Relaxed point defects in In3Ga3Au2O12Ag4 (C2/m)

Each is one defect in a periodic cell, named by the atoms that it adds and removes. Nearby atoms may have rearranged, and its site needn't be the most stable one. Unless it was free, the lattice is the bulk crystal's, which may come from another functional.

One interstitial In atom (Ag20Au10Ga15In16O60, charge +1), loosely relaxed in r2SCAN:
121
Lattice="8.1344 7.8463 0.0007 8.1344 -7.8463 0.0007 -0.001 0 -12.5349" pbc="T T T"
In 8.13 -4.701 -12.486
In 5.437 -3.131 -12.48
In 8.127 -1.565 -12.497
In 13.554 -1.567 -12.463
In 5.438 0.007 -12.482
In 2.705 1.582 -12.515
In 8.13 1.578 -12.493
In 13.561 1.575 -12.489
In 5.428 3.149 -12.488
In 10.841 3.142 -12.512
O 7.253 -6.316 -11.384
O 9.956 -4.701 -11.36
O 4.457 -1.562 -11.364
O 9.956 -1.562 -11.374
O 1.794 -0.06 -11.441
O 9.954 1.577 -11.361
O 7.255 3.191 -11.386
O 9.925 4.779 -11.439
O 7.311 6.283 -11.413
O 7.231 -3.132 -11.336
O 12.616 -3.141 -11.312
O 7.233 0.007 -11.342
O 12.617 0.014 -11.316
O 4.52 1.583 -11.318
O 12.653 3.139 -11.313
In 9.071 6.281 -9.908
Ag 7.276 -6.315 -9.296
Ag 9.871 -4.486 -9.272
Au 12.519 -3.213 -9.258
Ag 7.206 -3.109 -9.263
Au 4.46 -1.569 -9.299
Ag 9.931 -1.568 -9.277
Ag 7.206 -0.026 -9.267
Au 12.522 0.075 -9.26
Ag 9.869 1.354 -9.273
Au 4.665 1.633 -9.267
Au 12.798 3.077 -9.262
Ag 7.279 3.177 -9.298
Ag 2.147 0.673 -9.234
Ag 10.286 4.04 -9.243
Ag 6.523 6.282 -9.228
O 7.24 -6.283 -7.205
O 9.95 -4.696 -7.177
O 12.606 -3.157 -7.209
O 7.244 -3.141 -7.184
O 4.51 -1.575 -7.24
O 9.953 -1.576 -7.17
O 1.842 0.024 -7.159
O 7.244 -0.01 -7.187
O 12.605 0.01 -7.209
O 9.951 1.545 -7.177
O 4.545 1.584 -7.221
O 7.242 3.134 -7.208
O 12.679 3.114 -7.217
O 9.978 4.672 -7.162
O 7.208 6.272 -7.162
Ga 2.699 -1.575 -6.283
Ga 0.003 -0.002 -6.266
Ga 8.139 4.7 -6.268
Ga 8.134 -4.712 -6.231
Ga 5.465 -3.144 -6.234
Ga 10.814 -3.143 -6.219
Ga 8.141 -1.576 -6.225
Ga 13.582 -1.576 -6.204
Ga 5.466 -0.007 -6.236
Ga 10.814 -0.008 -6.22
Ga 2.69 1.568 -6.214
Ga 8.134 1.562 -6.233
Ga 13.591 1.569 -6.229
Ga 5.458 3.127 -6.232
Ga 10.823 3.129 -6.214
O 9.026 -6.271 -5.299
O 6.328 -4.713 -5.298
O 3.661 -3.144 -5.283
O 9.036 -3.141 -5.28
O 6.322 -1.575 -5.306
O 11.769 -1.574 -5.253
O 3.664 -0.002 -5.284
O 9.035 -0.01 -5.282
O 14.44 0.013 -5.311
O 6.329 1.564 -5.301
O 11.761 1.575 -5.256
O 3.628 3.123 -5.258
O 9.025 3.123 -5.303
O 6.307 4.683 -5.314
O 9.046 6.271 -5.348
Ag 9.046 6.277 -3.289
Ag 9.048 -6.243 -3.219
Ag 6.32 -4.707 -3.183
Au 3.661 -3.158 -3.233
Ag 9.036 -3.134 -3.186
Ag 6.311 -1.57 -3.189
Au 11.765 -1.568 -3.193
Au 3.661 0.021 -3.234
Ag 9.037 -0.007 -3.189
Ag 14.404 0.01 -3.211
Ag 6.319 1.57 -3.186
Au 11.76 1.577 -3.195
Au 3.628 3.135 -3.197
Ag 9.051 3.106 -3.222
Ag 6.269 4.696 -3.214
O 3.656 -3.179 -1.173
O 3.654 0.051 -1.173
O 9.032 6.284 -1.223
O 9.058 -6.23 -1.137
O 6.317 -4.705 -1.078
O 9.02 -3.133 -1.101
O 6.307 -1.563 -1.084
O 11.762 -1.563 -1.133
O 9.019 0.006 -1.103
O 14.394 -0.006 -1.11
O 6.315 1.581 -1.081
O 11.761 1.578 -1.133
O 3.627 3.144 -1.135
O 9.061 3.106 -1.139
O 6.26 4.726 -1.115
In 2.732 -1.566 -0.163
In 8.123 -7.82 -0.131
In 8.122 4.694 -0.135
In 10.828 -3.133 0
In 10.826 0.007 -0.001

O in place of one Ag atom (Ag19Au10Ga15In15O61, charge -1), loosely relaxed in r2SCAN:
120
Lattice="8.1344 7.8463 0.0007 8.1344 -7.8463 0.0007 -0.001 0 -12.5349" pbc="T T T"
In 5.426 -3.127 -12.512
In 13.579 -1.567 -12.499
In 2.69 -1.543 -12.53
In 0.028 0.004 -12.509
In 2.688 1.548 -12.532
In 13.578 1.573 -12.501
In 5.429 3.136 -12.516
O 1.827 0.003 -11.451
O 7.239 -6.258 -11.395
O 9.957 -4.693 -11.429
O 7.241 -3.135 -11.404
O 12.635 -3.136 -11.363
O 4.519 -1.563 -11.366
O 9.962 -1.566 -11.43
O 7.239 0.002 -11.408
O 12.635 0.003 -11.358
O 4.519 1.571 -11.37
O 9.963 1.571 -11.427
O 7.239 3.14 -11.4
O 12.636 3.142 -11.361
O 9.958 4.702 -11.424
O 7.239 6.27 -11.393
Ag 7.34 -6.324 -9.303
Ag 9.973 -4.783 -9.329
Ag 7.227 -3.161 -9.316
Au 12.64 -3.14 -9.304
Au 4.506 -1.554 -9.311
Ag 9.97 -1.59 -9.327
Ag 7.217 0.001 -9.321
Au 12.648 -0.001 -9.3
Au 4.502 1.555 -9.316
Ag 9.97 1.599 -9.324
Au 12.636 3.141 -9.303
Ag 7.23 3.17 -9.312
Ag 9.981 4.835 -9.319
Ag 7.391 6.361 -9.299
O 1.587 -0.079 -8.718
O 4.501 1.571 -7.252
O 7.227 -6.282 -7.191
O 9.956 -4.708 -7.207
O 7.238 -3.145 -7.215
O 12.637 -3.139 -7.241
O 4.504 -1.576 -7.247
O 9.955 -1.571 -7.209
O 1.776 -0.02 -7.217
O 7.238 -0.002 -7.222
O 12.637 -0.002 -7.237
O 9.954 1.566 -7.207
O 7.238 3.14 -7.213
O 12.636 3.136 -7.238
O 9.956 4.7 -7.193
O 7.226 6.275 -7.183
Ga 8.136 -4.717 -6.278
Ga 5.455 -3.142 -6.274
Ga 10.82 -3.139 -6.282
Ga 2.697 -1.607 -6.279
Ga 8.135 -1.573 -6.28
Ga 13.582 -1.576 -6.266
Ga 5.444 -0.004 -6.292
Ga 10.82 -0.003 -6.28
Ga 16.229 -0.007 -6.253
Ga 2.699 1.598 -6.293
Ga 8.134 1.566 -6.278
Ga 13.582 1.571 -6.265
Ga 5.453 3.137 -6.274
Ga 10.817 3.132 -6.278
Ga 8.134 4.709 -6.271
O 9.054 -6.296 -5.338
O 6.316 -4.703 -5.329
O 3.641 -3.146 -5.29
O 9.036 -3.143 -5.33
O 6.314 -1.566 -5.343
O 11.764 -1.573 -5.296
O 3.602 -0.001 -5.335
O 9.036 -0.004 -5.329
O 14.432 0 -5.31
O 6.31 1.559 -5.344
O 11.763 1.568 -5.294
O 3.638 3.142 -5.296
O 9.032 3.132 -5.324
O 6.311 4.696 -5.327
O 9.048 6.284 -5.323
Au 3.63 0.001 -3.264
Ag 9.047 -6.275 -3.245
Ag 6.303 -4.701 -3.222
Au 3.637 -3.131 -3.228
Ag 9.047 -3.138 -3.24
Ag 6.305 -1.567 -3.232
Au 11.772 -1.571 -3.235
Ag 9.046 0 -3.236
Ag 14.441 0.001 -3.199
Ag 6.304 1.565 -3.232
Au 11.771 1.571 -3.234
Au 3.635 3.129 -3.233
Ag 9.043 3.135 -3.234
Ag 6.302 4.701 -3.22
Ag 9.042 6.269 -3.236
O 9.023 -6.257 -1.177
O 3.628 -3.117 -1.174
O 9.036 -3.128 -1.163
O 11.778 -1.567 -1.178
O 3.65 0.003 -1.215
O 9.04 0.005 -1.156
O 11.776 1.576 -1.176
O 3.627 3.124 -1.177
O 9.035 3.136 -1.157
O 9.022 6.263 -1.171
O 6.3 -4.696 -1.126
O 6.318 -1.569 -1.136
O 14.457 0.004 -1.105
O 6.319 1.573 -1.135
O 6.302 4.704 -1.124
In 8.139 -4.706 -0.015
In 10.84 -3.143 -0.029
In 8.138 -1.569 -0.01
In 5.426 0.001 0.001
In 10.845 0.003 -0.025
In 8.138 1.575 -0.005
In 10.84 3.153 -0.024
In 8.138 4.714 -0.006

O in place of one Ga atom (Ag20Au10Ga14In15O61, charge -1), loosely relaxed in r2SCAN:
120
Lattice="8.1344 7.8463 0.0007 8.1344 -7.8463 0.0007 -0.001 0 -12.5349" pbc="T T T"
In 5.416 -3.135 -12.477
In 8.114 -1.561 -12.455
In 5.419 0.005 -12.5
In 10.808 0.003 -12.524
In 8.104 1.569 -12.509
In 13.547 1.578 -12.529
In 10.817 3.145 -12.529
O 1.797 0.013 -11.46
O 7.221 -6.29 -11.423
O 9.946 -4.72 -11.424
O 7.222 -3.157 -11.358
O 12.634 -3.132 -11.396
O 9.953 -1.567 -11.362
O 12.626 0 -11.371
O 4.48 1.579 -11.406
O 9.935 1.58 -11.392
O 7.206 3.16 -11.411
O 9.928 4.722 -11.413
O 7.215 6.286 -11.437
O 4.478 -1.555 -11.339
O 7.21 0.015 -11.332
O 12.621 3.131 -11.346
Ag 1.829 -0.001 -9.369
Au 4.435 1.689 -9.353
Ag 7.224 6.282 -9.353
Ag 7.227 -6.299 -9.343
Ag 9.934 -4.697 -9.311
Ag 7.247 -3.147 -9.282
Au 12.621 -3.073 -9.339
Au 4.473 -1.651 -9.264
Ag 9.911 -1.549 -9.255
Au 12.622 0.004 -9.307
Ag 9.96 1.574 -9.3
Ag 7.241 3.147 -9.328
Au 12.633 3.104 -9.282
Ag 9.959 4.706 -9.304
Ag 6.935 0.05 -9.216
O 4.319 1.948 -7.37
O 7.239 -6.32 -7.267
O 12.621 -3.028 -7.281
O 4.429 -1.845 -7.261
O 1.806 -0.012 -7.286
O 7.232 6.268 -7.266
O 9.925 -4.679 -7.206
O 7.307 -3.165 -7.217
O 12.632 0.001 -7.248
O 10.01 1.574 -7.192
O 7.29 3.131 -7.238
O 12.654 3.069 -7.231
O 9.957 4.675 -7.197
O 9.923 -1.549 -7.143
O 7.263 0.102 -7.057
Ga 5.398 3.202 -6.429
Ga 8.149 -4.741 -6.282
Ga 10.83 -3.158 -6.257
Ga 13.598 -1.556 -6.295
Ga 2.768 -1.531 -6.283
Ga 0.034 -0.011 -6.317
Ga 2.724 1.544 -6.305
Ga 13.612 1.551 -6.287
Ga 10.902 3.177 -6.251
Ga 8.162 4.736 -6.303
Ga 5.497 -3.113 -6.234
Ga 10.858 -0.013 -6.228
O 6.062 0.373 -6.246
Ga 8.331 1.672 -6.24
Ga 8.177 -1.673 -6.079
O 9.016 -6.287 -5.365
O 6.345 -4.791 -5.354
O 14.465 -0.03 -5.358
O 6.426 1.552 -5.435
O 6.321 4.672 -5.393
O 9.013 6.263 -5.361
O 9.132 -3.201 -5.254
O 11.793 -1.56 -5.278
O 3.361 0.023 -5.263
O 9.075 0.035 -5.268
O 11.783 1.547 -5.268
O 3.674 3.185 -5.29
O 9.078 3.166 -5.288
O 3.648 -3.183 -5.238
O 6.565 -1.946 -5.147
Ag 9.032 -6.28 -3.276
Au 3.525 0 -3.259
Ag 14.438 -0.01 -3.252
Ag 6.194 1.363 -3.262
Au 3.661 3.172 -3.253
Ag 6.302 4.665 -3.278
Ag 9.03 6.267 -3.269
Ag 6.315 -4.727 -3.238
Au 3.63 -3.166 -3.2
Ag 9.072 -3.164 -3.174
Ag 6.337 -1.646 -3.151
Au 11.763 -1.556 -3.227
Ag 9.038 0.015 -3.176
Au 11.762 1.554 -3.217
Ag 9.045 3.136 -3.204
O 9.011 -6.26 -1.184
O 11.73 -1.558 -1.166
O 3.631 -0.006 -1.187
O 14.417 0.011 -1.152
O 11.735 1.57 -1.155
O 3.612 3.16 -1.194
O 6.297 4.712 -1.168
O 9.024 6.272 -1.177
O 6.289 -4.689 -1.118
O 3.623 -3.141 -1.142
O 9.01 -3.115 -1.096
O 6.303 -1.564 -1.07
O 9.003 -0.007 -1.092
O 6.306 1.559 -1.135
O 9.019 3.128 -1.129
In 16.253 0.003 -0.053
In 2.684 1.573 -0.068
In 8.116 -4.71 -0.005
In 10.817 -3.132 0.001
In 2.687 -1.562 -0.026
In 13.55 -1.564 -0.021
In 5.421 3.14 -0.032
In 8.118 4.716 -0.027

O in place of one Ga atom (Ag20Au10Ga14In15O61, charge -3), loosely relaxed in r2SCAN:
120
Lattice="8.1344 7.8463 0.0007 8.1344 -7.8463 0.0007 -0.001 0 -12.5349" pbc="T T T"
In 5.41 -3.138 -12.512
In 8.107 -1.566 -12.518
In 8.124 1.572 -12.481
In 5.403 3.156 -12.487
In 5.4 -0.006 -12.41
O 1.787 0.003 -11.457
O 7.226 6.279 -11.458
O 7.227 -6.283 -11.444
O 9.93 -4.709 -11.444
O 7.225 -3.161 -11.409
O 12.614 -3.105 -11.382
O 9.941 -1.572 -11.404
O 12.639 -0.001 -11.383
O 9.96 1.577 -11.401
O 12.62 3.127 -11.375
O 7.231 3.181 -11.409
O 9.922 4.707 -11.449
O 4.463 -1.593 -11.338
O 7.229 -0.008 -11.332
O 4.455 1.589 -11.342
Ag 7.233 -6.286 -9.359
Ag 1.816 0 -9.364
Ag 7.23 6.289 -9.369
Ag 9.944 -4.706 -9.324
Ag 7.25 -3.169 -9.331
Au 12.625 -3.092 -9.318
Au 4.457 -1.66 -9.265
Ag 9.946 -1.57 -9.283
Au 12.643 -0.003 -9.313
Ag 9.984 1.563 -9.295
Au 4.443 1.653 -9.278
Au 12.638 3.108 -9.3
Ag 7.262 3.19 -9.348
Ag 9.957 4.703 -9.33
Ag 7.272 -0.015 -9.25
O 7.234 -6.307 -7.287
O 7.276 -3.191 -7.28
O 12.638 -3.078 -7.269
O 4.39 -1.835 -7.278
O 1.79 -0.01 -7.293
O 7.56 -0.006 -7.254
O 12.649 -0.007 -7.26
O 4.383 1.821 -7.29
O 12.651 3.079 -7.25
O 7.287 3.208 -7.306
O 7.229 6.296 -7.293
O 9.944 -4.711 -7.224
O 10.015 -1.587 -7.181
O 10.042 1.573 -7.199
O 9.952 4.694 -7.227
Ga 5.434 3.163 -6.37
Ga 8.143 -4.708 -6.304
Ga 10.821 -3.159 -6.275
Ga 5.482 -3.107 -6.274
Ga 2.729 -1.558 -6.295
Ga 13.608 -1.559 -6.299
Ga 0.023 -0.006 -6.333
Ga 2.734 1.525 -6.279
Ga 8.205 1.538 -6.337
Ga 13.606 1.556 -6.299
Ga 10.855 3.15 -6.27
Ga 8.149 4.704 -6.316
Ga 8.098 -1.549 -6.23
Ga 10.839 -0.021 -6.245
O 8.992 -6.27 -5.38
O 6.333 -4.786 -5.374
O 14.471 -0.009 -5.371
O 9.082 3.141 -5.354
O 6.324 4.747 -5.392
O 8.978 6.246 -5.383
O 3.628 -3.199 -5.264
O 9.086 -3.167 -5.334
O 11.813 -1.562 -5.283
O 9.119 0.006 -5.262
O 11.806 1.541 -5.282
O 6.581 1.982 -5.334
O 3.637 3.183 -5.281
O 6.527 -1.947 -5.212
O 3.22 -0.035 -5.216
O 5.876 0.773 -4.898
Ag 9.027 -6.274 -3.297
Ag 6.313 -4.708 -3.27
Ag 9.038 -3.133 -3.255
Ag 14.449 0 -3.27
Ag 9.043 3.105 -3.268
Ag 6.293 4.693 -3.285
Ag 9.016 6.257 -3.3
Au 3.619 -3.171 -3.233
Ag 6.33 -1.682 -3.196
Au 11.774 -1.561 -3.241
Au 3.445 -0.037 -3.226
Ag 9.029 0.014 -3.196
Au 11.776 1.553 -3.238
Au 3.64 3.16 -3.244
Ag 6.094 1.178 -2.957
O 9.019 -6.267 -1.194
O 3.616 -3.146 -1.168
O 9.01 -3.116 -1.157
O 11.74 -1.561 -1.176
O 14.424 0.009 -1.162
O 11.745 1.56 -1.172
O 9.016 3.108 -1.165
O 3.62 3.151 -1.17
O 6.278 4.695 -1.162
O 9.022 6.275 -1.197
O 6.285 -4.698 -1.147
O 6.277 -1.546 -1.072
O 3.633 -0.007 -1.14
O 9.011 0.007 -1.102
O 6.296 1.571 -0.974
In 16.257 0.002 -0.063
In 8.118 4.706 -0.076
In 8.118 -4.707 -0.049
In 10.809 -3.132 -0.031
In 2.683 -1.571 -0.036
In 13.555 -1.566 -0.029
In 10.823 -0.003 -0.004
In 2.685 1.57 -0.05
In 13.552 1.575 -0.009
In 10.819 3.137 -0.035

O in place of one Ga atom (Ag20Au10Ga14In15O61, charge -2, atomic moments summing to 0.9 μB), loosely relaxed in r2SCAN:
120
Lattice="8.1344 7.8463 0.0007 8.1344 -7.8463 0.0007 -0.001 0 -12.5349" pbc="T T T"
In 5.408 -3.143 -12.507
In 8.109 -1.569 -12.507
In 8.117 1.561 -12.498
In 5.405 3.141 -12.51
In 5.406 -0.012 -12.406
O 1.784 -0.003 -11.458
O 7.221 6.275 -11.459
O 7.224 -6.291 -11.449
O 9.93 -4.715 -11.438
O 7.22 -3.161 -11.406
O 12.619 -3.126 -11.393
O 9.942 -1.576 -11.402
O 12.632 -0.009 -11.389
O 9.945 1.571 -11.409
O 12.619 3.123 -11.374
O 7.221 3.162 -11.42
O 9.918 4.704 -11.442
O 4.467 -1.587 -11.334
O 7.225 -0.007 -11.33
O 4.465 1.579 -11.345
Ag 7.233 -6.286 -9.362
Ag 1.822 0.001 -9.362
Ag 7.227 6.284 -9.37
Ag 9.947 -4.702 -9.318
Ag 7.235 -3.158 -9.323
Au 12.617 -3.097 -9.33
Au 4.461 -1.646 -9.254
Ag 9.946 -1.562 -9.281
Au 12.64 -0.007 -9.319
Au 4.453 1.648 -9.275
Ag 9.985 1.561 -9.303
Au 12.632 3.104 -9.3
Ag 7.238 3.161 -9.344
Ag 9.954 4.7 -9.325
Ag 7.245 0.003 -9.235
O 7.241 -6.296 -7.288
O 7.278 -3.169 -7.266
O 12.633 -3.058 -7.279
O 4.39 -1.83 -7.257
O 1.798 -0.001 -7.286
O 12.663 0.001 -7.264
O 4.389 1.84 -7.274
O 7.274 3.178 -7.281
O 7.233 6.292 -7.294
O 9.946 -4.693 -7.217
O 10.019 -1.566 -7.175
O 7.57 0.023 -7.225
O 10.068 1.581 -7.203
O 12.656 3.086 -7.249
O 9.949 4.691 -7.222
Ga 5.407 3.208 -6.393
Ga 8.146 -4.696 -6.3
Ga 5.485 -3.094 -6.262
Ga 10.815 -3.139 -6.274
Ga 2.729 -1.552 -6.292
Ga 13.613 -1.547 -6.304
Ga 0.026 0.003 -6.336
Ga 2.729 1.54 -6.28
Ga 8.263 1.55 -6.347
Ga 13.616 1.569 -6.304
Ga 10.871 3.159 -6.268
Ga 8.152 4.708 -6.317
Ga 8.105 -1.536 -6.223
Ga 10.862 -0.013 -6.241
O 8.993 -6.26 -5.374
O 6.341 -4.774 -5.367
O 14.48 -0.004 -5.372
O 6.325 4.739 -5.393
O 8.976 6.25 -5.379
O 9.091 -3.154 -5.321
O 11.824 -1.555 -5.28
O 11.819 1.546 -5.277
O 6.554 1.951 -5.31
O 9.078 3.137 -5.347
O 3.642 3.198 -5.271
O 3.624 -3.195 -5.25
O 6.527 -1.917 -5.195
O 3.215 -0.022 -5.203
O 9.138 0.024 -5.243
O 5.875 0.748 -5.013
Ag 9.016 -6.265 -3.294
Ag 6.31 -4.736 -3.264
Ag 14.449 -0.005 -3.274
Ag 9.042 3.11 -3.261
Ag 6.295 4.691 -3.286
Ag 9.005 6.252 -3.3
Au 3.618 -3.174 -3.222
Ag 9.061 -3.138 -3.246
Ag 6.352 -1.729 -3.176
Au 11.788 -1.561 -3.24
Au 3.439 -0.038 -3.215
Ag 9.056 0.016 -3.189
Au 11.787 1.553 -3.237
Au 3.647 3.164 -3.239
Ag 6.021 1.125 -3.041
O 9.023 -6.271 -1.198
O 3.614 -3.144 -1.162
O 9.008 -3.121 -1.153
O 11.732 -1.568 -1.178
O 14.419 0 -1.172
O 11.736 1.559 -1.173
O 3.617 3.138 -1.176
O 9.009 3.109 -1.168
O 6.282 4.687 -1.172
O 9.026 6.27 -1.204
O 6.284 -4.699 -1.147
O 6.279 -1.548 -1.083
O 3.636 -0.008 -1.147
O 8.998 -0.002 -1.114
O 6.286 1.549 -1.043
In 16.253 -0.004 -0.071
In 8.117 4.706 -0.069
In 8.118 -4.713 -0.043
In 10.807 -3.14 -0.024
In 2.679 -1.575 -0.027
In 13.552 -1.574 -0.032
In 10.812 -0.005 -0.006
In 2.68 1.566 -0.039
In 13.548 1.567 -0.012
In 10.812 3.133 -0.026

O in place of one Au atom (Ag20Au9Ga15In15O61, charge -1), loosely relaxed in r2SCAN:
120
Lattice="8.1344 7.8463 0.0007 8.1344 -7.8463 0.0007 -0.001 0 -12.5349" pbc="T T T"
In 5.438 -3.145 -12.519
In 8.146 -1.569 -12.525
In 13.551 -1.541 -12.489
In 5.446 -0.001 -12.527
In 13.551 1.54 -12.489
In 8.145 1.569 -12.527
In 5.438 3.146 -12.518
O 12.624 0 -11.451
O 7.25 -6.28 -11.389
O 9.96 -4.71 -11.426
O 12.637 -3.158 -11.358
O 7.239 -3.139 -11.392
O 4.508 -1.563 -11.372
O 9.962 -1.578 -11.424
O 1.828 0 -11.431
O 7.239 0 -11.39
O 4.508 1.563 -11.372
O 9.962 1.578 -11.425
O 7.24 3.138 -11.392
O 12.636 3.157 -11.359
O 9.96 4.711 -11.426
O 7.25 6.279 -11.389
Ag 7.17 -6.298 -9.309
Ag 9.967 -4.685 -9.324
Ag 7.24 -3.138 -9.309
Au 12.65 -3.136 -9.307
Au 4.505 -1.564 -9.313
Ag 10.156 -1.486 -9.319
Ag 1.814 0 -9.328
Ag 7.266 0.001 -9.308
Ag 10.142 1.493 -9.32
Au 4.505 1.563 -9.313
Ag 7.24 3.139 -9.309
Au 12.649 3.134 -9.308
Ag 9.966 4.688 -9.325
Ag 7.171 6.297 -9.309
O 12.47 -0.009 -8.704
O 4.501 -1.563 -7.251
O 4.502 1.565 -7.25
O 7.227 -6.275 -7.215
O 9.952 -4.707 -7.207
O 7.235 -3.138 -7.213
O 12.641 -3.146 -7.245
O 9.952 -1.567 -7.192
O 1.815 0.001 -7.212
O 7.238 0 -7.215
O 12.606 -0.001 -7.199
O 9.951 1.568 -7.193
O 7.235 3.139 -7.213
O 12.64 3.147 -7.246
O 9.952 4.708 -7.208
O 7.228 6.275 -7.214
Ga 8.135 -4.707 -6.273
Ga 5.448 -3.135 -6.275
Ga 10.818 -3.135 -6.282
Ga 2.682 -1.568 -6.284
Ga 8.137 -1.572 -6.278
Ga 13.586 -1.591 -6.271
Ga 5.45 0 -6.278
Ga 10.792 0 -6.263
Ga 16.261 0 -6.279
Ga 2.682 1.569 -6.283
Ga 8.137 1.573 -6.278
Ga 13.587 1.591 -6.272
Ga 5.448 3.135 -6.275
Ga 10.818 3.136 -6.283
Ga 8.135 4.707 -6.274
O 9.031 -6.279 -5.33
O 6.316 -4.7 -5.331
O 3.63 -3.132 -5.304
O 9.033 -3.144 -5.323
O 6.312 -1.568 -5.34
O 11.771 -1.577 -5.3
O 3.629 0.001 -5.304
O 9.022 0.001 -5.313
O 14.435 0.001 -5.346
O 6.312 1.568 -5.34
O 11.77 1.577 -5.301
O 3.631 3.132 -5.303
O 9.033 3.145 -5.324
O 6.317 4.701 -5.331
O 9.032 6.28 -5.33
Ag 9.041 -6.278 -3.236
Ag 6.3 -4.719 -3.214
Au 3.638 -3.129 -3.243
Ag 9.039 -3.144 -3.231
Ag 6.312 -1.573 -3.227
Au 11.764 -1.592 -3.249
Au 3.637 0 -3.243
Ag 9.046 -0.001 -3.221
Ag 14.444 0 -3.237
Ag 6.312 1.573 -3.226
Au 11.764 1.59 -3.25
Au 3.638 3.129 -3.242
Ag 9.04 3.144 -3.231
Ag 6.301 4.718 -3.214
Ag 9.042 6.278 -3.236
O 9.042 -6.275 -1.156
O 3.64 -3.129 -1.187
O 9.024 -3.147 -1.151
O 11.756 -1.603 -1.214
O 3.643 0 -1.186
O 14.475 -0.001 -1.157
O 11.756 1.603 -1.214
O 3.64 3.13 -1.186
O 9.024 3.148 -1.152
O 9.042 6.276 -1.157
O 6.301 -4.728 -1.113
O 6.322 -1.574 -1.127
O 9.043 0 -1.142
O 6.321 1.575 -1.127
O 6.301 4.729 -1.114
In 8.128 -4.715 -0.001
In 10.842 -3.138 -0.027
In 2.707 -1.571 -0.028
In 10.868 -0.001 -0.022
In 16.265 -0.001 -0.013
In 2.707 1.571 -0.028
In 10.841 3.14 -0.028
In 8.129 4.715 -0.002

O in place of one In atom (Ag20Au10Ga15In14O61, charge +1), loosely relaxed in r2SCAN:
120
Lattice="8.1344 7.8463 0.0007 8.1344 -7.8463 0.0007 -0.001 0 -12.5349" pbc="T T T"
In 8.133 -4.77 -12.531
In 5.412 -3.137 -12.517
In 13.657 -1.529 -12.523
In 5.407 -0.002 -12.519
In 13.655 1.527 -12.519
In 5.412 3.134 -12.517
O 9.957 -4.706 -11.415
O 7.229 -3.17 -11.393
O 12.672 -3.106 -11.366
O 4.449 -1.565 -11.368
O 9.964 -1.572 -11.418
O 1.711 -0.002 -11.358
O 7.226 -0.002 -11.396
O 12.667 -0.003 -11.367
O 4.452 1.562 -11.365
O 9.964 1.568 -11.418
O 12.67 3.105 -11.364
O 7.231 3.172 -11.397
O 9.955 4.703 -11.421
O 7.309 6.367 -11.357
O 7.297 -6.353 -11.337
Ag 7.197 -6.223 -9.309
Ag 9.962 -4.7 -9.317
Ag 7.224 -3.155 -9.312
Au 12.66 -3.124 -9.31
Au 4.479 -1.572 -9.312
Ag 9.968 -1.569 -9.317
Ag 1.885 0.002 -9.321
Ag 7.221 -0.002 -9.311
Au 12.653 0 -9.306
Au 4.475 1.566 -9.31
Ag 9.968 1.566 -9.317
Au 12.66 3.123 -9.309
Ag 7.223 3.154 -9.313
Ag 9.961 4.702 -9.323
Ag 7.215 6.261 -9.321
O 4.499 -1.572 -7.251
O 7.234 -6.278 -7.215
O 9.951 -4.71 -7.209
O 7.234 -3.141 -7.22
O 12.639 -3.141 -7.248
O 9.956 -1.57 -7.205
O 1.818 -0.001 -7.212
O 7.233 -0.001 -7.218
O 12.637 0 -7.244
O 4.496 1.57 -7.25
O 9.955 1.57 -7.206
O 7.235 3.137 -7.218
O 12.641 3.136 -7.247
O 9.952 4.705 -7.213
O 7.231 6.276 -7.223
Ga 8.134 -4.708 -6.265
Ga 5.449 -3.139 -6.267
Ga 10.818 -3.139 -6.272
Ga 2.684 -1.571 -6.278
Ga 8.134 -1.569 -6.268
Ga 13.584 -1.57 -6.267
Ga 0 -0.001 -6.269
Ga 5.448 -0.002 -6.268
Ga 10.819 0 -6.271
Ga 2.683 1.568 -6.273
Ga 8.133 1.567 -6.269
Ga 13.584 1.569 -6.262
Ga 5.449 3.137 -6.268
Ga 10.818 3.137 -6.273
Ga 8.134 4.706 -6.273
O 9.037 -6.277 -5.315
O 6.315 -4.707 -5.327
O 3.628 -3.139 -5.293
O 9.033 -3.14 -5.32
O 6.312 -1.572 -5.333
O 11.771 -1.572 -5.289
O 3.63 -0.002 -5.295
O 9.035 -0.001 -5.319
O 14.449 -0.002 -5.328
O 6.31 1.568 -5.333
O 11.768 1.57 -5.289
O 3.628 3.139 -5.29
O 9.034 3.139 -5.318
O 6.316 4.708 -5.331
O 9.035 6.276 -5.324
Ag 9.053 -6.265 -3.217
Ag 6.307 -4.705 -3.217
Ag 9.043 -3.157 -3.225
Au 3.609 -3.123 -3.23
Ag 6.299 -1.568 -3.221
Au 11.791 -1.569 -3.228
Au 3.614 0.001 -3.233
Ag 9.046 0 -3.226
Ag 14.382 -0.004 -3.219
Ag 6.3 1.566 -3.22
Au 11.789 1.57 -3.228
Au 3.606 3.122 -3.228
Ag 9.043 3.152 -3.226
Ag 6.304 4.697 -3.222
Ag 9.069 6.218 -3.232
O 8.954 -6.375 -1.179
O 3.599 -3.11 -1.175
O 11.816 -1.564 -1.173
O 3.599 0.001 -1.172
O 14.554 0.001 -1.181
O 11.816 1.561 -1.173
O 3.593 3.102 -1.172
O 8.973 6.344 -1.206
O 6.313 -4.708 -1.12
O 9.037 -3.176 -1.142
O 6.304 -1.571 -1.12
O 9.04 -0.002 -1.142
O 6.303 1.568 -1.12
O 9.037 3.166 -1.145
O 6.309 4.703 -1.125
O 8.135 -7.839 -0.002
In 10.855 -3.136 -0.022
In 8.135 -1.59 -0.003
In 2.609 -1.53 -0.023
In 10.858 -0.001 -0.021
In 2.611 1.526 -0.015
In 8.133 1.586 -0.001
In 10.856 3.133 -0.023
In 8.134 4.771 -0.009
